Relaxed crystal structures

TaTe2Cl6 (C2/m), relaxed in r2SCAN+rVV10:
{"group": "C2/m", "cell": {"a": 14.742, "b": 10.342, "c": 7.258, "beta": 100.85}, "sites": [["Ta", "4i", 0.1665, 0, 0.3478], ["Te", "4g", 0, 0.3157, 0], ["Te", "4i", 0.3676, 0, 0.9178], ["Cl", "4i", 0.0079, 0, 0.2368], ["Cl", "4i", 0.3293, 0, 0.4176], ["Cl", "8j", 0.1565, 0.1622, 0.5597], ["Cl", "8j", 0.1806, 0.1594, 0.1071]]}

NbTe2Cl6 (C2/m), relaxed in r2SCAN+rVV10:
{"group": "C2/m", "cell": {"a": 14.574, "b": 10.345, "c": 7.306, "beta": 100.98}, "sites": [["Nb", "4i", 0.1665, 0, 0.3498], ["Te", "4g", 0, 0.3156, 0], ["Te", "4i", 0.3659, 0, 0.9183], ["Cl", "4i", 0.006, 0, 0.2332], ["Cl", "4i", 0.3315, 0, 0.421], ["Cl", "8j", 0.1551, 0.1629, 0.559], ["Cl", "8j", 0.1817, 0.16, 0.1092]]}

NbTe2Cl5 (P-1), relaxed in r2SCAN+rVV10:
{"group": "P-1", "cell": {"a": 12.102, "b": 6.016, "c": 6.327, "alpha": 96.22, "beta": 96.37, "gamma": 97.45}, "sites": [["Nb", "2i", 0.1427, 0.1187, 0.0297], ["Te", "2i", 0.3781, 0.6726, 0.5479], ["Te", "2i", 0.5404, 0.6819, 0.2764], ["Cl", "2i", 0.9622, 0.228, 0.8627], ["Cl", "2i", 0.238, 0.4518, 0.9304], ["Cl", "2i", 0.3171, 1.0228, 0.1718], ["Cl", "2i", 0.115, 0.3084, 0.3529], ["Cl", "2i", 0.1517, 0.9148, 0.6986]]}

ZrTe2Cl5 (P-1), relaxed in r2SCAN+rVV10:
{"group": "P-1", "cell": {"a": 10.552, "b": 6.925, "c": 6.621, "alpha": 86.48, "beta": 98.09, "gamma": 90.82}, "sites": [["Zr", "2i", 0.1561, 0.1545, 0.0526], ["Te", "2i", 0.3431, 0.6279, 0.5186], ["Te", "2i", 0.5248, 0.6643, 0.2681], ["Cl", "2i", 0.9352, 0.1762, 0.8311], ["Cl", "2i", 0.2219, 0.4696, 0.919], ["Cl", "2i", 0.3608, 1.0716, 0.2591], ["Cl", "2i", 0.0753, 0.2992, 0.3269], ["Cl", "2i", 0.2305, 0.9983, 0.7689]]}

CuZrTe2Cl6 (P-1), relaxed in r2SCAN+rVV10:
{"group": "P-1", "cell": {"a": 9.367, "b": 10.024, "c": 6.966, "alpha": 101.65, "beta": 96.69, "gamma": 64.84}, "sites": [["Zr", "2i", 0.1739, 0.1569, 0.3435], ["Cu", "2i", 0.0825, 0.1777, 0.7431], ["Te", "2i", 0.6828, 0.315, -0.0049], ["Te", "2i", 0.3697, 0.3908, 0.9389], ["Cl", "2i", 0.0105, 0.0113, 0.2459], ["Cl", "2i", 0.3303, 0.3004, 0.4123], ["Cl", "2i", 0.9483, 0.3448, 0.543], ["Cl", "2i", 0.3132, 0.0158, 0.6063], ["Cl", "2i", 0.0346, 0.3083, 0.057], ["Cl", "2i", 0.3593, -0.0264, 0.094]]}

Ca2Bi2TeCl5 (P-3m1), relaxed in r2SCAN+rVV10:
{"group": "P-3m1", "cell": {"a": 4.201, "c": 39.555}, "sites": [["Bi", "2d", "1/3", "2/3", 0.0221], ["Te", "2c", 0, 0, 0.0994], ["Bi", "2d", "2/3", "1/3", 0.1448], ["Cl", "2d", "1/3", "2/3", 0.186], ["Cl", "2c", 0, 0, 0.2571], ["Ca", "2d", "2/3", "1/3", 0.2909], ["Cl", "2d", "1/3", "2/3", 0.3247], ["Cl", "2c", 0, 0, 0.3982], ["Ca", "2d", "2/3", "1/3", 0.4321], ["Cl", "2d", "1/3", "2/3", 0.4655]]}

Ca2Bi2TeCl5 (R-3m), relaxed in r2SCAN+rVV10:
{"group": "R-3m", "cell": {"a": 4.235, "c": 114.995}, "sites": [["Bi", "6c", 0, 0, 0.3409], ["Te", "6c", 0, 0, 0.0338], ["Bi", "6c", 0, 0, 0.716], ["Cl", "6c", 0, 0, 0.3965], ["Cl", "6c", 0, 0, 0.7531], ["Ca", "6c", 0, 0, 0.4311], ["Cl", "6c", 0, 0, 0.1091], ["Cl", "6c", 0, 0, 0.4657], ["Ca", "6c", 0, 0, 0.1437], ["Cl", "6c", 0, 0, 0.8217]]}

Ca2Bi2TeCl5 (R3m), relaxed in r2SCAN+rVV10:
{"group": "R3m", "cell": {"a": 4.219, "c": 117.015}, "sites": [["Bi", "3a", 0, 0, 0.6667], ["Bi", "3a", 0, 0, 0.3482], ["Te", "3a", 0, 0, 0.0412], ["Bi", "3a", 0, 0, 0.7231], ["Cl", "3a", 0, 0, 0.4037], ["Te", "3a", 0, 0, 0.7627], ["Bi", "3a", 0, 0, 0.1112], ["Cl", "3a", 0, 0, 0.4585], ["Cl", "3a", 0, 0, 0.148], ["Ca", "3a", 0, 0, 0.4924], ["Cl", "3a", 0, 0, 0.8372], ["Cl", "3a", 0, 0, 0.5269], ["Ca", "3a", 0, 0, 0.8712], ["Cl", "3a", 0, 0, 0.216], ["Cl", "3a", 0, 0, 0.9056], ["Ca", "3a", 0, 0, 0.2499], ["Cl", "3a", 0, 0, 0.5947], ["Cl", "3a", 0, 0, 0.2843], ["Ca", "3a", 0, 0, 0.6286], ["Cl", "3a", 0, 0, 0.9735]]}

Ca5In2Te3Cl10 (R-3m), relaxed in r2SCAN+rVV10:
{"group": "R-3m", "cell": {"a": 4.159, "c": 114.369}, "sites": [["Te", "3a", 0, 0, 0], ["In", "6c", 0, 0, 0.3508], ["Te", "6c", 0, 0, 0.6975], ["Cl", "6c", 0, 0, 0.3922], ["Ca", "6c", 0, 0, 0.7374], ["Cl", "6c", 0, 0, 0.0825], ["Cl", "6c", 0, 0, 0.7736], ["Ca", "6c", 0, 0, 0.1187], ["Cl", "6c", 0, 0, 0.4638], ["Cl", "6c", 0, 0, 0.1549], ["Ca", "3b", 0, 0, 0.5]]}

Bi2Sn2TeCl5 (R-3m), relaxed in r2SCAN+rVV10:
{"group": "R-3m", "cell": {"a": 4.369, "c": 111.021}, "sites": [["Bi", "6c", 0, 0, 0.3409], ["Te", "6c", 0, 0, 0.0328], ["Bi", "6c", 0, 0, 0.7149], ["Cl", "6c", 0, 0, 0.3951], ["Cl", "6c", 0, 0, 0.7508], ["Sn", "6c", 0, 0, 0.4298], ["Cl", "6c", 0, 0, 0.1088], ["Cl", "6c", 0, 0, 0.4643], ["Sn", "6c", 0, 0, 0.1433], ["Cl", "6c", 0, 0, 0.8222]]}

Ca5Sb2Te3Cl10 (R-3m), relaxed in r2SCAN+rVV10:
{"group": "R-3m", "cell": {"a": 4.173, "c": 115.153}, "sites": [["Te", "3a", 0, 0, 0], ["Sb", "6c", 0, 0, 0.351], ["Te", "6c", 0, 0, 0.6993], ["Cl", "6c", 0, 0, 0.3937], ["Ca", "6c", 0, 0, 0.7387], ["Cl", "6c", 0, 0, 0.0837], ["Cl", "6c", 0, 0, 0.7743], ["Ca", "6c", 0, 0, 0.1193], ["Cl", "6c", 0, 0, 0.4643], ["Cl", "6c", 0, 0, 0.155], ["Ca", "3b", 0, 0, 0.5]]}

NbTeCl3 (P-1), relaxed in r2SCAN+rVV10:
{"group": "P-1", "cell": {"a": 12.457, "b": 8.378, "c": 6.612, "alpha": 54.57, "beta": 75.31, "gamma": 82.17}, "sites": [["Nb", "2i", 0.8728, 0.8773, 0.0029], ["Nb", "2i", 0.6465, 0.8759, -0.0019], ["Te", "2i", 0.7379, 0.2129, -0.0803], ["Te", "2i", 0.7966, 0.1552, 0.551], ["Cl", "2i", 0.7217, 0.7145, 0.3849], ["Cl", "2i", 0.7938, 0.6827, 0.8991], ["Cl", "2i", 0.9849, 0.5943, 0.1838], ["Cl", "2i", 0.5421, 0.5933, 0.1599], ["Cl", "2i", 0.9521, -0.0708, 0.287], ["Cl", "2i", 0.4837, -0.0768, 0.2905]]}

Ca5Sb2Te3Cl10 (P-3m1), relaxed in r2SCAN+rVV10:
{"group": "P-3m1", "cell": {"a": 4.174, "c": 38.334}, "sites": [["Te", "1a", 0, 0, 0], ["Sb", "2d", "1/3", "2/3", 0.0529], ["Te", "2d", "2/3", "1/3", 0.0981], ["Cl", "2c", 0, 0, 0.1807], ["Ca", "2d", "2/3", "1/3", 0.2158], ["Cl", "2d", "1/3", "2/3", 0.2507], ["Cl", "2d", "2/3", "1/3", 0.3228], ["Ca", "2d", "1/3", "2/3", 0.3578], ["Cl", "2c", 0, 0, 0.3928], ["Cl", "2d", "1/3", "2/3", 0.465], ["Ca", "1b", 0, 0, 0.5]]}
